Relaxed structures from a DFT study of the reaction AsH3(g) + Cl* → AsH2* + HCl(g) (exchange with a surface group; the two bonds swap partners) at a surface Si atom on Cl-covered Si(001)-2×1

They can include metastable forms, forms that only their symmetry keeps from distorting, and reference structures, such as a clean host or a free molecule. Many lattices were held, and may come from another functional. Learned potentials proposed many of the starting structures, and made any amorphous part.

A slab (16 Cl, 32 H and 112 Si atoms), relaxed in r2SCAN+rVV10 with the first 64 atoms held:
160
Lattice="15.3748 0 0 0 15.3748 0 0 0 27.5" pbc="T T F"
H 1.922 0.789 6
H 5.766 0.789 6
H 9.609 0.789 6
H 13.453 0.789 6
H 1.922 3.055 6
H 5.766 3.055 6
H 9.609 3.055 6
H 13.453 3.055 6
H 1.922 4.633 6
H 5.766 4.633 6
H 9.609 4.633 6
H 13.453 4.633 6
H 1.922 6.899 6
H 5.766 6.899 6
H 9.609 6.899 6
H 13.453 6.899 6
H 1.922 8.476 6
H 5.766 8.476 6
H 9.609 8.476 6
H 13.453 8.476 6
H 1.922 10.742 6
H 5.766 10.742 6
H 9.609 10.742 6
H 13.453 10.742 6
H 1.922 12.32 6
H 5.766 12.32 6
H 9.609 12.32 6
H 13.453 12.32 6
H 1.922 14.586 6
H 5.766 14.586 6
H 9.609 14.586 6
H 13.453 14.586 6
Si 1.922 1.922 6.968
Si 5.766 1.922 6.968
Si 9.609 1.922 6.968
Si 13.453 1.922 6.968
Si 1.922 5.766 6.968
Si 5.766 5.766 6.968
Si 9.609 5.766 6.968
Si 13.453 5.766 6.968
Si 1.922 9.609 6.968
Si 5.766 9.609 6.968
Si 9.609 9.609 6.968
Si 13.453 9.609 6.968
Si 1.922 13.453 6.968
Si 5.766 13.453 6.968
Si 9.609 13.453 6.968
Si 13.453 13.453 6.968
Si 0 1.922 8.327
Si 3.844 1.922 8.327
Si 7.687 1.922 8.327
Si 11.531 1.922 8.327
Si 0 5.766 8.327
Si 3.844 5.766 8.327
Si 7.687 5.766 8.327
Si 11.531 5.766 8.327
Si 0 9.609 8.327
Si 3.844 9.609 8.327
Si 7.687 9.609 8.327
Si 11.531 9.609 8.327
Si 0 13.453 8.327
Si 3.844 13.453 8.327
Si 7.687 13.453 8.327
Si 11.531 13.453 8.327
Si 3.873 0 9.683
Si 7.655 0 9.683
Si 11.56 0 9.683
Si 15.343 0 9.683
Si 3.873 3.844 9.682
Si 7.656 3.844 9.683
Si 11.56 3.844 9.683
Si 15.343 3.844 9.683
Si 3.873 7.687 9.683
Si 7.656 7.687 9.683
Si 11.561 7.687 9.683
Si 15.344 7.687 9.683
Si 3.873 11.531 9.683
Si 7.656 11.531 9.683
Si 11.56 11.531 9.683
Si 15.343 11.531 9.683
Si 1.92 -0.001 10.961
Si 9.608 0 10.961
Si 1.921 3.843 10.961
Si 9.609 3.844 10.961
Si 1.921 7.687 10.962
Si 9.609 7.687 10.961
Si 1.921 11.531 10.961
Si 9.608 11.531 10.961
Si 5.763 0 11.117
Si 13.451 -0.001 11.117
Si 5.764 3.844 11.116
Si 13.451 3.844 11.116
Si 5.764 7.687 11.116
Si 13.452 7.687 11.117
Si 5.764 11.531 11.117
Si 13.451 11.531 11.116
Si 1.92 1.921 12.281
Si 9.607 1.922 12.282
Si 1.92 5.765 12.282
Si 9.608 5.766 12.283
Si 1.92 9.609 12.282
Si 9.607 9.609 12.281
Si 1.919 13.452 12.283
Si 9.606 13.453 12.283
Si 5.761 1.922 12.512
Si 13.449 1.922 12.513
Si 5.764 5.766 12.512
Si 13.451 5.765 12.513
Si 5.762 9.609 12.513
Si 13.449 9.609 12.514
Si 5.76 13.453 12.513
Si 13.448 13.452 12.514
Si 0.09 1.922 13.76
Si 3.747 1.921 13.763
Si 7.777 1.923 13.76
Si 11.434 1.921 13.764
Si 0.091 5.764 13.761
Si 3.748 5.765 13.763
Si 7.779 5.765 13.761
Si 11.436 5.766 13.764
Si 0.09 9.61 13.761
Si 3.748 9.609 13.764
Si 7.778 9.608 13.761
Si 11.434 9.609 13.764
Si 0.089 13.451 13.762
Si 3.746 13.453 13.765
Si 7.776 13.452 13.761
Si 11.433 13.454 13.765
Si 0.705 0 14.972
Si 3.124 0 14.976
Si 8.391 0 14.972
Si 10.81 0 14.977
Si 0.709 3.843 14.974
Si 3.128 3.843 14.974
Si 8.396 3.844 14.974
Si 10.815 3.844 14.974
Si 0.707 7.687 14.972
Si 3.126 7.687 14.974
Si 8.395 7.687 14.974
Si 10.814 7.688 14.976
Si 0.708 11.53 14.976
Si 3.127 11.53 14.976
Si 8.394 11.53 14.972
Si 10.812 11.531 14.975
Cl 3.82 0.004 16.911
Cl 7.673 0.001 16.899
Cl 11.507 -0.001 16.912
Cl 15.365 0.001 16.901
Cl 0.003 3.841 16.905
Cl 3.837 3.845 16.905
Cl 7.69 3.842 16.906
Cl 11.523 3.845 16.906
Cl 3.831 7.688 16.906
Cl 7.691 7.68 16.906
Cl 11.511 7.689 16.911
Cl 15.365 7.69 16.9
Cl 0.006 11.53 16.909
Cl 3.827 11.53 16.91
Cl 7.684 11.526 16.903
Cl 11.514 11.53 16.909

A slab (1 As, 16 Cl, 35 H and 112 Si atoms), relaxed in r2SCAN+rVV10 with the first 64 atoms held:
164
Lattice="15.3748 0 0 0 15.3748 0 0 0 27.5" pbc="T T F"
H 1.922 0.789 6
H 5.766 0.789 6
H 9.609 0.789 6
H 13.453 0.789 6
H 1.922 3.055 6
H 5.766 3.055 6
H 9.609 3.055 6
H 13.453 3.055 6
H 1.922 4.633 6
H 5.766 4.633 6
H 9.609 4.633 6
H 13.453 4.633 6
H 1.922 6.899 6
H 5.766 6.899 6
H 9.609 6.899 6
H 13.453 6.899 6
H 1.922 8.476 6
H 5.766 8.476 6
H 9.609 8.476 6
H 13.453 8.476 6
H 1.922 10.742 6
H 5.766 10.742 6
H 9.609 10.742 6
H 13.453 10.742 6
H 1.922 12.32 6
H 5.766 12.32 6
H 9.609 12.32 6
H 13.453 12.32 6
H 1.922 14.586 6
H 5.766 14.586 6
H 9.609 14.586 6
H 13.453 14.586 6
Si 1.922 1.922 6.968
Si 5.766 1.922 6.968
Si 9.609 1.922 6.968
Si 13.453 1.922 6.968
Si 1.922 5.766 6.968
Si 5.766 5.766 6.968
Si 9.609 5.766 6.968
Si 13.453 5.766 6.968
Si 1.922 9.609 6.968
Si 5.766 9.609 6.968
Si 9.609 9.609 6.968
Si 13.453 9.609 6.968
Si 1.922 13.453 6.968
Si 5.766 13.453 6.968
Si 9.609 13.453 6.968
Si 13.453 13.453 6.968
Si 0 1.922 8.327
Si 3.844 1.922 8.327
Si 7.687 1.922 8.327
Si 11.531 1.922 8.327
Si 0 5.766 8.327
Si 3.844 5.766 8.327
Si 7.687 5.766 8.327
Si 11.531 5.766 8.327
Si 0 9.609 8.327
Si 3.844 9.609 8.327
Si 7.687 9.609 8.327
Si 11.531 9.609 8.327
Si 0 13.453 8.327
Si 3.844 13.453 8.327
Si 7.687 13.453 8.327
Si 11.531 13.453 8.327
Si 3.874 0 9.683
Si 7.657 0 9.683
Si 11.561 0 9.683
Si 15.344 0 9.683
Si 3.873 3.844 9.683
Si 7.656 3.843 9.682
Si 11.561 3.843 9.682
Si 15.344 3.844 9.683
Si 3.874 7.687 9.683
Si 7.656 7.688 9.683
Si 11.562 7.687 9.683
Si 15.344 7.687 9.683
Si 3.874 11.531 9.683
Si 7.657 11.531 9.683
Si 11.561 11.531 9.683
Si 15.344 11.531 9.683
Si 1.922 0 10.962
Si 9.609 -0.001 10.962
Si 1.921 3.844 10.962
Si 9.608 3.842 10.96
Si 1.922 7.687 10.962
Si 9.609 7.688 10.96
Si 1.922 11.531 10.961
Si 9.609 11.531 10.961
Si 5.765 0 11.117
Si 13.453 0 11.116
Si 5.765 3.843 11.116
Si 13.453 3.843 11.115
Si 5.765 7.687 11.117
Si 13.453 7.688 11.116
Si 5.765 11.531 11.117
Si 13.453 11.531 11.116
Si 1.922 1.922 12.283
Si 9.609 1.922 12.283
Si 1.921 5.766 12.283
Si 9.608 5.764 12.278
Si 1.921 9.609 12.283
Si 9.61 9.609 12.281
Si 1.922 13.453 12.283
Si 9.609 13.452 12.283
Si 5.765 1.922 12.514
Si 13.452 1.922 12.513
Si 5.764 5.765 12.512
Si 13.453 5.765 12.511
Si 5.765 9.609 12.513
Si 13.452 9.609 12.513
Si 5.765 13.453 12.514
Si 13.452 13.453 12.513
Si 0.092 1.922 13.763
Si 3.75 1.922 13.764
Si 7.78 1.921 13.763
Si 11.438 1.922 13.763
Si 0.092 5.765 13.764
Si 3.75 5.765 13.764
Si 7.78 5.764 13.759
Si 11.436 5.763 13.758
Si 0.092 9.609 13.763
Si 3.75 9.609 13.764
Si 7.78 9.611 13.761
Si 11.437 9.61 13.762
Si 0.092 13.452 13.762
Si 3.75 13.453 13.764
Si 7.78 13.452 13.764
Si 11.437 13.452 13.763
Si 0.71 0 14.974
Si 3.129 0 14.975
Si 8.398 -0.001 14.975
Si 10.817 -0.001 14.974
Si 0.71 3.843 14.976
Si 3.129 3.844 14.975
Si 8.399 3.844 14.974
Si 10.817 3.844 14.973
Si 0.71 7.687 14.976
Si 3.129 7.687 14.975
Si 8.399 7.687 14.968
Si 10.819 7.685 14.969
Si 0.71 11.531 14.975
Si 3.129 11.531 14.975
Si 8.399 11.53 14.976
Si 10.818 11.531 14.977
Cl 0.004 0 16.906
Cl 3.832 0 16.908
Cl 11.521 -0.001 16.907
Cl 0.008 3.844 16.91
Cl 3.835 3.845 16.908
Cl 7.696 3.846 16.908
Cl 11.521 3.846 16.906
Cl 0.01 7.687 16.91
Cl 3.832 7.688 16.908
Cl 7.681 7.681 16.898
Cl 11.535 7.675 16.896
Cl 0.006 11.53 16.907
Cl 3.834 11.532 16.908
Cl 7.693 11.524 16.908
Cl 11.52 11.529 16.908
Cl 7.695 15.373 16.908
H 9.378 7.674 19.759
As 9.432 9.191 19.766
H 7.931 9.285 19.984
H 9.688 9.214 21.265

A slab (1 As, 16 Cl, 35 H and 112 Si atoms), relaxed in r2SCAN+rVV10 with the first 64 atoms held:
164
Lattice="15.3748 0 0 0 15.3748 0 0 0 27.5" pbc="T T F"
H 1.922 0.789 6
H 5.766 0.789 6
H 9.609 0.789 6
H 13.453 0.789 6
H 1.922 3.055 6
H 5.766 3.055 6
H 9.609 3.055 6
H 13.453 3.055 6
H 1.922 4.633 6
H 5.766 4.633 6
H 9.609 4.633 6
H 13.453 4.633 6
H 1.922 6.899 6
H 5.766 6.899 6
H 9.609 6.899 6
H 13.453 6.899 6
H 1.922 8.476 6
H 5.766 8.476 6
H 9.609 8.476 6
H 13.453 8.476 6
H 1.922 10.742 6
H 5.766 10.742 6
H 9.609 10.742 6
H 13.453 10.742 6
H 1.922 12.32 6
H 5.766 12.32 6
H 9.609 12.32 6
H 13.453 12.32 6
H 1.922 14.586 6
H 5.766 14.586 6
H 9.609 14.586 6
H 13.453 14.586 6
Si 1.922 1.922 6.968
Si 5.766 1.922 6.968
Si 9.609 1.922 6.968
Si 13.453 1.922 6.968
Si 1.922 5.766 6.968
Si 5.766 5.766 6.968
Si 9.609 5.766 6.968
Si 13.453 5.766 6.968
Si 1.922 9.609 6.968
Si 5.766 9.609 6.968
Si 9.609 9.609 6.968
Si 13.453 9.609 6.968
Si 1.922 13.453 6.968
Si 5.766 13.453 6.968
Si 9.609 13.453 6.968
Si 13.453 13.453 6.968
Si 0 1.922 8.327
Si 3.844 1.922 8.327
Si 7.687 1.922 8.327
Si 11.531 1.922 8.327
Si 0 5.766 8.327
Si 3.844 5.766 8.327
Si 7.687 5.766 8.327
Si 11.531 5.766 8.327
Si 0 9.609 8.327
Si 3.844 9.609 8.327
Si 7.687 9.609 8.327
Si 11.531 9.609 8.327
Si 0 13.453 8.327
Si 3.844 13.453 8.327
Si 7.687 13.453 8.327
Si 11.531 13.453 8.327
Si 3.877 0.001 9.684
Si 7.657 0.001 9.684
Si 11.563 -0.001 9.679
Si 15.348 -0.001 9.678
Si 3.873 3.844 9.686
Si 7.658 3.844 9.688
Si 11.549 3.845 9.687
Si 15.352 3.844 9.683
Si 3.872 7.686 9.686
Si 7.659 7.687 9.687
Si 11.549 7.684 9.686
Si 15.353 7.687 9.682
Si 3.876 11.531 9.681
Si 7.655 11.53 9.682
Si 11.566 11.533 9.674
Si 15.351 11.533 9.676
Si 9.614 11.533 10.949
Si 1.923 0.003 10.959
Si 9.612 0.002 10.959
Si 1.925 3.853 10.971
Si 9.602 3.862 10.982
Si 9.601 7.648 10.981
Si 1.925 7.672 10.973
Si 1.925 11.53 10.958
Si 5.768 0.012 11.122
Si 13.451 3.84 11.099
Si 5.766 3.857 11.121
Si 5.767 7.669 11.119
Si 13.452 7.689 11.098
Si 5.765 11.526 11.121
Si 13.457 11.544 11.099
Si 13.457 15.373 11.106
Si 1.926 1.923 12.281
Si 9.611 1.923 12.28
Si 1.948 5.761 12.316
Si 1.927 9.608 12.275
Si 9.626 9.603 12.256
Si 1.923 13.454 12.274
Si 9.617 13.451 12.276
Si 9.511 5.753 12.355
Si 5.768 1.938 12.523
Si 13.462 1.917 12.494
Si 5.747 5.765 12.54
Si 13.451 5.764 12.482
Si 5.748 9.593 12.513
Si 13.466 9.624 12.476
Si 5.762 13.456 12.506
Si 13.462 13.457 12.507
Si 11.454 1.92 13.742
Si 0.075 5.76 13.733
Si 11.437 5.759 13.71
Si 0.087 9.624 13.737
Si 7.788 9.638 13.727
Si 11.466 9.637 13.73
Si 7.781 13.47 13.748
Si 0.091 1.92 13.753
Si 3.747 1.935 13.77
Si 7.792 1.935 13.772
Si 3.737 9.601 13.779
Si 0.099 13.458 13.761
Si 3.749 13.459 13.755
Si 11.447 13.466 13.758
Si 3.764 5.778 13.852
Si 7.648 5.75 13.974
Si 0.647 7.691 14.94
Si 8.514 7.724 14.873
Si 10.903 7.7 14.922
Si 8.414 11.546 14.938
Si 0.717 0.006 14.971
Si 3.135 0.005 14.968
Si 8.407 0.004 14.972
Si 10.825 0.012 14.969
Si 0.683 3.848 14.961
Si 3.094 3.835 15.005
Si 8.476 3.812 15.029
Si 10.877 3.848 14.952
Si 3.052 7.708 15.01
Si 0.712 11.532 14.967
Si 3.131 11.539 14.965
Si 10.829 11.542 14.96
Cl 5.943 6.004 15.836
Cl 15.24 7.69 16.848
Cl 11.535 0.006 16.901
Cl 15.333 3.845 16.888
Cl 11.636 3.861 16.868
Cl 11.521 7.68 16.902
Cl 0.012 11.517 16.904
Cl 7.683 11.468 16.882
Cl 11.497 11.505 16.911
Cl 3.847 11.562 16.899
Cl 3.84 15.346 16.902
Cl 7.7 15.307 16.905
Cl 0.03 15.373 16.912
Cl 7.988 3.611 17.028
Cl 3.65 3.707 16.98
Cl 3.496 7.882 17.021
As 7.918 7.884 17.196
H 6.547 8.382 17.502
H 8.034 6.591 17.931
H 8.813 8.806 17.972

A slab (1 As, 16 Cl, 35 H and 112 Si atoms), relaxed in r2SCAN+rVV10 with the first 64 atoms held:
164
Lattice="15.3748 0 0 0 15.3748 0 0 0 27.5" pbc="T T F"
H 1.922 0.789 6
H 5.766 0.789 6
H 9.609 0.789 6
H 13.453 0.789 6
H 1.922 3.055 6
H 5.766 3.055 6
H 9.609 3.055 6
H 13.453 3.055 6
H 1.922 4.633 6
H 5.766 4.633 6
H 9.609 4.633 6
H 13.453 4.633 6
H 1.922 6.899 6
H 5.766 6.899 6
H 9.609 6.899 6
H 13.453 6.899 6
H 1.922 8.476 6
H 5.766 8.476 6
H 9.609 8.476 6
H 13.453 8.476 6
H 1.922 10.742 6
H 5.766 10.742 6
H 9.609 10.742 6
H 13.453 10.742 6
H 1.922 12.32 6
H 5.766 12.32 6
H 9.609 12.32 6
H 13.453 12.32 6
H 1.922 14.586 6
H 5.766 14.586 6
H 9.609 14.586 6
H 13.453 14.586 6
Si 1.922 1.922 6.968
Si 5.766 1.922 6.968
Si 9.609 1.922 6.968
Si 13.453 1.922 6.968
Si 1.922 5.766 6.968
Si 5.766 5.766 6.968
Si 9.609 5.766 6.968
Si 13.453 5.766 6.968
Si 1.922 9.609 6.968
Si 5.766 9.609 6.968
Si 9.609 9.609 6.968
Si 13.453 9.609 6.968
Si 1.922 13.453 6.968
Si 5.766 13.453 6.968
Si 9.609 13.453 6.968
Si 13.453 13.453 6.968
Si 0 1.922 8.327
Si 3.844 1.922 8.327
Si 7.687 1.922 8.327
Si 11.531 1.922 8.327
Si 0 5.766 8.327
Si 3.844 5.766 8.327
Si 7.687 5.766 8.327
Si 11.531 5.766 8.327
Si 0 9.609 8.327
Si 3.844 9.609 8.327
Si 7.687 9.609 8.327
Si 11.531 9.609 8.327
Si 0 13.453 8.327
Si 3.844 13.453 8.327
Si 7.687 13.453 8.327
Si 11.531 13.453 8.327
Si 3.876 0.001 9.68
Si 7.654 0.001 9.681
Si 3.884 3.848 9.694
Si 7.65 3.847 9.691
Si 11.55 3.845 9.683
Si 15.355 3.846 9.684
Si 3.882 7.684 9.692
Si 7.648 7.684 9.693
Si 11.547 7.686 9.683
Si 15.353 7.686 9.684
Si 3.878 11.53 9.682
Si 7.654 11.531 9.68
Si 11.56 11.533 9.674
Si 15.342 11.533 9.675
Si 11.561 15.372 9.672
Si 15.346 15.372 9.675
Si 1.92 11.534 10.948
Si 9.609 11.531 10.949
Si 9.612 15.373 10.947
Si 1.922 0 10.951
Si 1.933 3.851 10.974
Si 9.599 3.852 10.972
Si 1.932 7.677 10.973
Si 9.597 7.678 10.975
Si 5.763 0.009 11.119
Si 13.452 3.837 11.095
Si 13.449 7.698 11.093
Si 5.767 11.524 11.122
Si 13.45 11.541 11.099
Si 13.452 15.363 11.096
Si 5.769 3.864 11.152
Si 5.764 7.667 11.151
Si 1.922 1.916 12.275
Si 9.611 1.915 12.268
Si 1.948 5.765 12.321
Si 9.575 5.763 12.317
Si 1.917 9.616 12.268
Si 9.605 9.616 12.271
Si 1.918 13.453 12.27
Si 9.616 13.453 12.265
Si 5.765 1.93 12.527
Si 13.451 1.905 12.477
Si 13.446 5.77 12.463
Si 5.777 9.6 12.528
Si 13.442 9.624 12.483
Si 5.763 13.455 12.504
Si 13.449 13.452 12.505
Si 5.776 5.766 12.608
Si 0.075 1.902 13.732
Si 11.453 1.906 13.731
Si 0.061 5.766 13.721
Si 11.454 5.774 13.72
Si 0.072 9.629 13.73
Si 11.44 9.624 13.737
Si 3.745 13.453 13.748
Si 7.785 13.462 13.735
Si 3.738 1.921 13.77
Si 7.794 1.921 13.76
Si 3.741 9.623 13.753
Si 7.802 9.591 13.774
Si 0.09 13.457 13.751
Si 11.436 13.453 13.757
Si 3.748 5.748 13.88
Si 7.799 5.789 13.891
Si 0.623 3.839 14.932
Si 10.894 3.844 14.927
Si 0.631 7.694 14.932
Si 10.866 7.692 14.939
Si 8.389 11.543 14.944
Si 0.708 0 14.969
Si 10.823 0.002 14.963
Si 3.025 3.792 15.017
Si 8.492 3.803 14.991
Si 3.033 7.731 14.955
Si 0.699 11.535 14.961
Si 3.117 11.541 14.968
Si 10.808 11.532 14.965
Si 3.126 15.365 14.969
Si 8.405 15.368 14.965
Si 8.462 7.732 15.079
Cl 5.864 5.638 16.706
Cl 15.241 3.849 16.843
Cl 11.719 7.673 16.817
Cl 0.01 0.005 16.904
Cl 11.535 0.01 16.893
Cl 11.619 3.852 16.851
H 4.958 6.556 16.907
Cl 15.318 7.692 16.869
Cl 11.486 11.515 16.91
Cl 15.351 11.528 16.888
Cl 3.82 11.569 16.903
Cl 7.64 11.593 16.868
Cl 3.841 15.311 16.897
Cl 7.694 15.304 16.894
Cl 3.409 3.537 17.022
Cl 8.075 3.522 16.994
Cl 3.493 7.966 16.987
As 7.878 8.064 17.366
H 9.12 8.933 17.534
H 8.641 6.808 17.765

A slab (1 As, 16 Cl, 35 H and 112 Si atoms), relaxed in r2SCAN+rVV10 with the first 64 atoms held:
164
Lattice="15.3748 0 0 0 15.3748 0 0 0 27.5" pbc="T T F"
H 1.922 0.789 6
H 5.766 0.789 6
H 9.609 0.789 6
H 13.453 0.789 6
H 1.922 3.055 6
H 5.766 3.055 6
H 9.609 3.055 6
H 13.453 3.055 6
H 1.922 4.633 6
H 5.766 4.633 6
H 9.609 4.633 6
H 13.453 4.633 6
H 1.922 6.899 6
H 5.766 6.899 6
H 9.609 6.899 6
H 13.453 6.899 6
H 1.922 8.476 6
H 5.766 8.476 6
H 9.609 8.476 6
H 13.453 8.476 6
H 1.922 10.742 6
H 5.766 10.742 6
H 9.609 10.742 6
H 13.453 10.742 6
H 1.922 12.32 6
H 5.766 12.32 6
H 9.609 12.32 6
H 13.453 12.32 6
H 1.922 14.586 6
H 5.766 14.586 6
H 9.609 14.586 6
H 13.453 14.586 6
Si 1.922 1.922 6.968
Si 5.766 1.922 6.968
Si 9.609 1.922 6.968
Si 13.453 1.922 6.968
Si 1.922 5.766 6.968
Si 5.766 5.766 6.968
Si 9.609 5.766 6.968
Si 13.453 5.766 6.968
Si 1.922 9.609 6.968
Si 5.766 9.609 6.968
Si 9.609 9.609 6.968
Si 13.453 9.609 6.968
Si 1.922 13.453 6.968
Si 5.766 13.453 6.968
Si 9.609 13.453 6.968
Si 13.453 13.453 6.968
Si 0 1.922 8.327
Si 3.844 1.922 8.327
Si 7.687 1.922 8.327
Si 11.531 1.922 8.327
Si 0 5.766 8.327
Si 3.844 5.766 8.327
Si 7.687 5.766 8.327
Si 11.531 5.766 8.327
Si 0 9.609 8.327
Si 3.844 9.609 8.327
Si 7.687 9.609 8.327
Si 11.531 9.609 8.327
Si 0 13.453 8.327
Si 3.844 13.453 8.327
Si 7.687 13.453 8.327
Si 11.531 13.453 8.327
Si 3.874 0 9.683
Si 7.658 0 9.683
Si 11.562 0 9.683
Si 15.345 0 9.683
Si 3.874 3.844 9.683
Si 7.657 3.844 9.683
Si 11.562 3.844 9.683
Si 15.345 3.844 9.683
Si 3.874 7.687 9.683
Si 7.657 7.687 9.682
Si 11.562 7.687 9.683
Si 15.344 7.687 9.683
Si 3.874 11.531 9.683
Si 7.658 11.531 9.683
Si 11.562 11.531 9.683
Si 15.345 11.531 9.683
Si 1.923 0.002 10.962
Si 9.61 -0.002 10.961
Si 1.922 3.846 10.962
Si 9.61 3.843 10.961
Si 1.922 7.688 10.962
Si 9.609 7.687 10.96
Si 1.923 11.532 10.962
Si 9.61 11.531 10.961
Si 5.766 0 11.116
Si 13.454 0 11.117
Si 5.766 3.844 11.115
Si 13.453 3.844 11.116
Si 5.765 7.687 11.116
Si 13.453 7.688 11.117
Si 5.766 11.531 11.115
Si 13.454 11.531 11.116
Si 1.923 1.924 12.283
Si 9.611 1.92 12.281
Si 1.922 5.767 12.284
Si 9.61 5.765 12.281
Si 1.923 9.61 12.283
Si 9.61 9.609 12.282
Si 1.923 13.454 12.282
Si 9.611 13.452 12.283
Si 5.767 1.922 12.511
Si 13.455 1.923 12.513
Si 5.765 5.765 12.512
Si 13.453 5.766 12.513
Si 5.766 9.609 12.512
Si 13.455 9.61 12.513
Si 5.769 13.452 12.512
Si 13.456 13.453 12.513
Si 0.095 1.922 13.764
Si 3.753 1.924 13.762
Si 7.782 1.919 13.76
Si 11.44 1.922 13.761
Si 0.093 5.766 13.764
Si 3.751 5.766 13.765
Si 7.781 5.764 13.761
Si 11.437 5.766 13.762
Si 0.094 9.61 13.764
Si 3.752 9.609 13.763
Si 7.781 9.61 13.761
Si 11.439 9.609 13.762
Si 0.096 13.453 13.764
Si 3.754 13.453 13.76
Si 7.783 13.452 13.764
Si 11.441 13.453 13.761
Si 0.716 0.001 14.976
Si 3.135 0 14.971
Si 8.403 -0.001 14.975
Si 10.821 0 14.972
Si 0.712 3.844 14.977
Si 3.13 3.844 14.976
Si 8.399 3.841 14.971
Si 10.818 3.843 14.972
Si 0.711 7.688 14.976
Si 3.13 7.688 14.976
Si 8.398 7.687 14.972
Si 10.816 7.687 14.973
Si 0.715 11.532 14.977
Si 3.134 11.532 14.973
Si 8.402 11.53 14.976
Si 10.821 11.531 14.972
Cl 0.024 0.002 16.913
Cl 3.843 -0.001 16.902
Cl 7.71 -0.001 16.912
Cl 11.529 0.003 16.903
Cl 0.011 3.844 16.91
Cl 3.83 3.845 16.91
Cl 7.684 3.831 16.9
Cl 11.528 3.848 16.903
Cl 0.011 7.688 16.91
Cl 3.828 7.69 16.911
Cl 7.687 7.692 16.903
Cl 11.519 7.686 16.908
Cl 0.016 11.532 16.911
Cl 3.848 11.532 16.902
Cl 7.707 11.53 16.912
Cl 11.53 11.53 16.903
H 9.171 5.716 18.759
As 10.102 5.798 19.952
H 9.349 6.994 20.51
H 9.235 4.835 20.747

A slab (1 As, 16 Cl, 35 H and 112 Si atoms), relaxed in r2SCAN+rVV10 with the first 64 atoms held:
164
Lattice="15.3748 0 0 0 15.3748 0 0 0 27.5" pbc="T T F"
H 1.922 0.789 6
H 5.766 0.789 6
H 9.609 0.789 6
H 13.453 0.789 6
H 1.922 3.055 6
H 5.766 3.055 6
H 9.609 3.055 6
H 13.453 3.055 6
H 1.922 4.633 6
H 5.766 4.633 6
H 9.609 4.633 6
H 13.453 4.633 6
H 1.922 6.899 6
H 5.766 6.899 6
H 9.609 6.899 6
H 13.453 6.899 6
H 1.922 8.476 6
H 5.766 8.476 6
H 9.609 8.476 6
H 13.453 8.476 6
H 1.922 10.742 6
H 5.766 10.742 6
H 9.609 10.742 6
H 13.453 10.742 6
H 1.922 12.32 6
H 5.766 12.32 6
H 9.609 12.32 6
H 13.453 12.32 6
H 1.922 14.586 6
H 5.766 14.586 6
H 9.609 14.586 6
H 13.453 14.586 6
Si 1.922 1.922 6.968
Si 5.766 1.922 6.968
Si 9.609 1.922 6.968
Si 13.453 1.922 6.968
Si 1.922 5.766 6.968
Si 5.766 5.766 6.968
Si 9.609 5.766 6.968
Si 13.453 5.766 6.968
Si 1.922 9.609 6.968
Si 5.766 9.609 6.968
Si 9.609 9.609 6.968
Si 13.453 9.609 6.968
Si 1.922 13.453 6.968
Si 5.766 13.453 6.968
Si 9.609 13.453 6.968
Si 13.453 13.453 6.968
Si 0 1.922 8.327
Si 3.844 1.922 8.327
Si 7.687 1.922 8.327
Si 11.531 1.922 8.327
Si 0 5.766 8.327
Si 3.844 5.766 8.327
Si 7.687 5.766 8.327
Si 11.531 5.766 8.327
Si 0 9.609 8.327
Si 3.844 9.609 8.327
Si 7.687 9.609 8.327
Si 11.531 9.609 8.327
Si 0 13.453 8.327
Si 3.844 13.453 8.327
Si 7.687 13.453 8.327
Si 11.531 13.453 8.327
Si 3.876 0 9.683
Si 7.659 0 9.683
Si 11.563 0 9.683
Si 15.347 0 9.683
Si 3.876 3.844 9.683
Si 7.659 3.844 9.683
Si 11.563 3.844 9.683
Si 15.347 3.844 9.682
Si 3.876 7.687 9.683
Si 7.658 7.687 9.683
Si 11.563 7.687 9.683
Si 15.347 7.687 9.683
Si 3.876 11.531 9.683
Si 7.658 11.531 9.682
Si 11.564 11.531 9.683
Si 15.347 11.531 9.683
Si 1.925 0.001 10.961
Si 9.612 -0.001 10.961
Si 1.924 3.845 10.961
Si 9.611 3.843 10.961
Si 1.924 7.688 10.962
Si 9.611 7.686 10.961
Si 1.925 11.532 10.962
Si 9.611 11.531 10.96
Si 5.769 0 11.117
Si 13.456 0 11.116
Si 5.769 3.844 11.117
Si 13.456 3.844 11.115
Si 5.768 7.687 11.117
Si 13.456 7.687 11.116
Si 5.769 11.531 11.117
Si 13.457 11.531 11.115
Si 1.926 1.923 12.282
Si 9.613 1.921 12.282
Si 1.926 5.766 12.283
Si 9.614 5.764 12.282
Si 1.926 9.61 12.283
Si 9.613 9.609 12.28
Si 1.927 13.454 12.282
Si 9.614 13.452 12.282
Si 5.772 1.922 12.513
Si 13.46 1.922 12.512
Si 5.772 5.766 12.514
Si 13.461 5.765 12.512
Si 5.773 9.609 12.513
Si 13.461 9.61 12.512
Si 5.773 13.453 12.513
Si 13.46 13.452 12.513
Si 0.099 1.922 13.765
Si 3.757 1.923 13.761
Si 7.787 1.921 13.766
Si 11.445 1.922 13.759
Si 0.099 5.765 13.766
Si 3.756 5.766 13.761
Si 7.787 5.765 13.765
Si 11.445 5.765 13.759
Si 0.099 9.609 13.766
Si 3.757 9.609 13.761
Si 7.788 9.608 13.763
Si 11.444 9.61 13.756
Si 0.1 13.453 13.765
Si 3.757 13.454 13.76
Si 7.787 13.452 13.765
Si 11.445 13.452 13.76
Si 0.721 0 14.976
Si 3.139 0.001 14.971
Si 8.41 -0.001 14.977
Si 10.828 0 14.97
Si 0.72 3.844 14.978
Si 3.139 3.845 14.973
Si 8.407 3.843 14.977
Si 10.825 3.843 14.969
Si 0.72 7.687 14.977
Si 3.139 7.688 14.972
Si 8.408 7.687 14.978
Si 10.827 7.689 14.967
Si 0.722 11.531 14.976
Si 3.14 11.532 14.971
Si 8.408 11.53 14.976
Si 10.827 11.529 14.971
Cl 0.029 -0.001 16.913
Cl 3.852 0.003 16.901
Cl 11.537 0.002 16.901
Cl 0.027 3.842 16.916
Cl 3.853 3.846 16.901
Cl 7.714 3.84 16.913
Cl 11.54 3.837 16.9
Cl 0.03 7.682 16.916
Cl 3.849 7.686 16.902
Cl 7.715 7.688 16.912
Cl 11.554 7.694 16.891
Cl 0.035 11.53 16.915
Cl 3.852 11.532 16.9
Cl 7.716 11.529 16.913
Cl 11.542 11.528 16.9
Cl 7.726 15.371 16.917
H 11.465 5.785 19.643
As 9.958 5.646 19.768
H 10.085 4.176 20.129
H 10.005 6.047 21.235
